Relaxed point defects in AsTeSe2 (P1)

Each is one defect in a periodic cell, named by the atoms that it adds and removes. Nearby atoms may have rearranged, and its site needn't be the most stable one. Unless it was free, the lattice is the bulk crystal's, which may come from another functional.

Ge in place of one As atom (As11GeSe24Te12, charge +1), relaxed in r2SCAN+rVV10:
48
Lattice="-5.5531 6.4519 -8.3299 3.7238 -5.8877 -9.6691 -4.8452 -11.6872 -0.0912" pbc="T T T"
As -3.796 -4.897 -17.708
Se -2.23 -0.389 -15.988
Se -5.151 -5.578 -15.834
Te -2.945 -8.201 -14.623
Te -7.45 -8.449 -14.3
Te -5.937 -10.758 -14.223
Te -3.585 -4.575 -14.084
Te -4.562 -2.051 -13.883
Se -4.349 -8.378 -12.458
Se -0.688 -3.801 -12.423
Se -6.211 -2.423 -11.967
Se -3.846 3.161 -11.964
As -2.499 -8.643 -10.92
Se -4.954 -12.369 -10.653
As 0.692 -2.968 -10.616
Se -2.467 -6.275 -10.53
As -7.279 -7.722 -10.31
As -4.483 -2.208 -10.277
Se -4.858 0.146 -10.33
Se -8.019 -5.357 -9.846
Se 0.98 -9.037 -9.425
Se -0.551 -15.109 -9.164
As -3.162 -11.578 -9.236
Se -3.924 -9.315 -9.074
As -2.996 0.86 -8.96
Se -0.926 -3.618 -8.91
As -0.745 -6.005 -8.849
As -5.823 -4.995 -8.679
Se -3.867 3.103 -8.505
Ge -10.101 -5.047 -8.379
Se -5.907 -2.643 -8.307
Se -2.493 -6.164 -7.172
Se -4.091 -12.339 -7.104
Se -3.668 -0.25 -6.974
Se -6.621 -5.946 -6.602
Te -1.815 1.082 -5.773
Te -2.686 -10.977 -5.454
Te -1.651 -2.747 -5.321
Te -3.981 -8.553 -5.244
Te -1.221 -5.442 -5.089
Te -5.271 -4.654 -4.86
Te -3.489 3.066 -4.913
Se -3.257 -2.403 -3.362
Se -5.31 -8.565 -3.022
As -3.326 -8.455 -1.651
As -1.467 -2.625 -1.746
Se -1.355 -0.207 -1.625
Se -3.6 -6.098 -1.377

Ge in place of one As atom (As11GeSe24Te12, charge -1), loosely relaxed in r2SCAN+rVV10:
48
Lattice="-5.5531 6.4519 -8.3299 3.7238 -5.8877 -9.6691 -4.8452 -11.6872 -0.0912" pbc="T T T"
Se -2.413 -0.007 -16.295
Se -5.157 -5.61 -16.201
Te -3.032 -4.332 -15.251
Te -5.561 -10.277 -15.118
Te -0.313 -2.798 -14.489
Te -2.867 -8.114 -14.417
Te -7.339 -8.389 -14.183
Te -4.5 -2.227 -14.225
Se -1.511 -2.275 -12.313
Se -4.266 -8.226 -12.246
Se -5.54 -3.329 -12.183
Se -3.146 2.066 -11.939
Se -0.784 -11.431 -11.277
Se 1.673 -5.611 -11.161
As -2.216 -8.36 -10.922
As 0.465 -2.505 -10.81
Se -2.255 -5.969 -10.57
Se -4.597 -11.831 -10.533
As -6.585 -8.759 -10.263
As -4.094 -2.997 -10.267
Se -7.504 -6.524 -10.099
Se -4.477 -0.62 -10.079
As 1.14 -10.986 -9.845
Se 0.622 -8.611 -9.452
Se -1.832 -14.442 -9.304
As -2.833 -11.418 -8.894
As -0.534 -5.63 -8.896
Se -3.151 -9.016 -8.785
Se -5.975 -3.489 -8.811
Se -0.717 -3.222 -8.801
As -5.646 -5.842 -8.713
Se -3.217 2.149 -8.361
As -2.876 -0.207 -8.327
Se -4.356 -11.797 -7.002
Se -2.144 -5.946 -7.041
Se -6.804 -6.138 -6.566
Se -4.525 -0.563 -6.53
Te -2.904 -10.853 -5.139
Te -3.795 -8.277 -5.078
Te -0.554 -5.416 -5.125
Te -0.938 -2.71 -5.083
Te -5.42 -4.718 -4.964
Te -3.306 0.367 -4.449
Se -2.902 -2.679 -3.461
Se -5.604 -8.495 -3.275
As -4.104 -7.924 -1.465
As -1.549 -2.061 -1.519
Ge -4.728 -10.915 -0.333

One Te vacancy (As16Se32Te15), relaxed in r2SCAN+rVV10:
63
Lattice="-3.7238 5.8877 9.6691 -1.1213 -17.5749 -9.7603 6.5367 -0.7816 17.583" pbc="T T T"
Te -0.398 -16.564 -5.591
Se -1.932 -14.67 -4.668
Se -1.064 -8.587 -3.824
As -0.834 -14.621 -2.463
Se -1.474 -12.324 -2.106
As 0.154 -11.764 -0.395
Se -0.334 -9.403 -0.361
As -2.318 -6.414 0.639
As -0.018 -0.134 0.636
Se -1.249 -12.278 1.513
Se -3.871 -6.876 2.442
Te 1.621 -15.014 2.863
Se -0.924 -0.488 2.873
Te 0.336 -11.365 3.285
Te -0.298 -8.73 3.316
Te 1.423 -2.948 3.256
Te -3.47 -3.019 3.66
Te -2.516 -5.548 4.151
Se 2.781 -9.144 5.296
Se -1.916 -8.791 5.311
Se 0.033 -3.174 5.395
As 1.695 -14.711 6.693
Se 1.759 -12.317 6.745
As 1.926 -3.238 6.903
As -0.172 -9.086 7.03
Se 2.108 -0.826 7.121
Se -0.29 -6.7 7.324
As -2.862 -2.921 7.28
Se -2.826 -0.545 7.585
Se 4.878 -16.167 8.281
As 3.419 -11.93 8.496
As -1.163 -12.157 8.837
Se 2.905 -9.555 8.792
Se -1.528 -9.735 8.909
Se 0.598 -3.73 8.869
As 1.308 -6.048 9.023
Se -1.246 2.196 8.992
As -0.939 -0.197 9.058
Se 2.163 -12.915 10.313
Se 2.138 -0.985 10.726
Se -0.113 -6.61 10.875
Se -2.327 -0.516 11.024
Te 3.49 -11.814 12.179
Te 2.159 -9.43 12.281
Te 3.537 -0.055 12.636
Te 1.417 -5.679 12.681
Te 0.533 -3.112 12.905
Te -0.974 0.54 12.896
Se 0.846 -9.713 14.469
Se 1.203 2.74 14.649
Se 3.963 -4.386 14.721
As 2.647 -9.934 16.08
Se 2.734 -7.553 16.345
As 5.379 -4.018 16.627
As 0.762 -3.068 16.668
Se 0.507 -0.692 16.652
Se 4.676 -1.724 16.878
Se 3.691 -4.83 18.145
As 2.153 0.114 18.241
Se 1.259 2.382 18.257
Se 1.253 -0.728 20.285
Te 3.048 0.56 21.615
Te 1.564 2.654 22.567

One interstitial H atom (As12HSe24Te12, charge +1), loosely relaxed in r2SCAN+rVV10:
49
Lattice="-5.5531 6.4519 -8.3299 3.7238 -5.8877 -9.6691 -4.8452 -11.6872 -0.0912" pbc="T T T"
H -5.211 -8.954 -16.484
Se -5.163 -5.501 -15.803
Se -2.671 -0.658 -15.379
Te -3.112 -8.171 -14.657
Te -7.633 -8.521 -14.167
Te -4.744 -1.774 -14.037
Te -3.853 -4.355 -13.928
Te -6.272 -10.896 -13.763
Se -4.472 -8.343 -12.465
Se -0.558 -3.837 -12.511
Se -6.724 -2.388 -11.846
Se -3.943 3.477 -11.816
As -2.542 -8.631 -11.033
Se -4.781 -12.402 -10.767
As 0.836 -3.007 -10.72
Se -2.445 -6.267 -10.64
As -4.803 -2.06 -10.394
Se -5.066 0.323 -10.448
As -7.211 -7.602 -10.208
Se -7.819 -5.233 -9.929
Se 0.954 -9.113 -9.435
As -3.021 -11.583 -9.334
Se -3.875 -9.349 -9.141
As -3.119 0.959 -9.116
Se -0.906 -15.414 -8.982
Se -0.818 -3.619 -9.047
As -0.754 -6.01 -8.928
As -5.707 -4.883 -8.693
Se -3.879 3.226 -8.439
Se -5.909 -2.511 -8.231
As -9.963 -5.468 -7.999
As -7.414 0.978 -7.975
Se -3.989 -12.399 -7.252
Se -2.576 -6.029 -7.329
Se -3.596 -0.307 -7.183
Se -6.554 -5.901 -6.653
Te -1.707 1.089 -6.016
Te -2.599 -11.043 -5.577
Te -3.966 -8.655 -5.49
Te -1.602 -2.702 -5.296
Te -1.403 -5.433 -5.156
Te -3.44 2.993 -5.034
Te -5.315 -4.56 -4.869
Se -3.204 -2.236 -3.353
Se -4.963 -8.651 -3.136
As -2.968 -8.537 -1.731
As -1.475 -2.608 -1.704
Se -3.385 -6.213 -1.375
Se -1.258 -0.22 -1.261

One interstitial H atom (As12HSe24Te12, charge -1), loosely relaxed in r2SCAN+rVV10:
49
Lattice="-5.5531 6.4519 -8.3299 3.7238 -5.8877 -9.6691 -4.8452 -11.6872 -0.0912" pbc="T T T"
Se -3.165 0.225 -15.752
Se -5.01 -5.562 -15.673
Te -2.75 -8.677 -14.465
Te -6.43 -8.345 -14.027
Te -5.009 -1.84 -14.027
Te -3.764 -4.267 -13.881
Te -1.569 0.602 -13.816
Se -0.855 -3.157 -12.656
Se -8.447 -8.181 -12.483
Se -3.235 -10.033 -12.356
H -6.641 -9.647 -10.675
As 0.613 -3.216 -10.725
As -1.828 -9.058 -10.632
As -6.925 -8.121 -10.579
Se -4.405 -12.528 -10.475
Se -2.832 -6.846 -10.547
As -5.02 -1.737 -10.542
Se -5.237 0.646 -10.399
Se -8.24 -5.062 -10.224
As -6.039 -4.656 -9.421
Se -1.377 -3.69 -9.4
Se -0.894 -15.164 -9.278
Se 1.802 -9.289 -9.21
As -1.024 -6.037 -9.174
As -2.837 -12.182 -8.672
Se -3.2 -9.816 -8.741
As -3.462 0.852 -8.682
Se -3.641 3.306 -8.701
Se -6.222 -2.393 -8.507
As -9.961 -5.224 -8.05
As -7.332 0.639 -8.015
Se -6.262 -5.94 -7.353
Se -4.562 -12.548 -6.976
Se -2.215 -6.259 -7.05
Se -4.53 0.186 -6.679
Te -4.666 -4.549 -5.95
Te -2.143 1.277 -5.858
Te -0.7 -4.86 -5.532
Te -4.304 -8.976 -5.331
Te -1.916 -2.427 -5.179
Te -3.398 3.615 -5.06
Te -3.417 -11.683 -4.777
Se -1.235 -8.605 -3.792
Se -5.338 -8.241 -3.131
Se -3.255 -2.647 -2.971
As -1.153 -2.725 -1.726
As -3.395 -8.519 -1.624
Se -1.298 -0.35 -1.294
Se -3.667 -6.141 -1.215
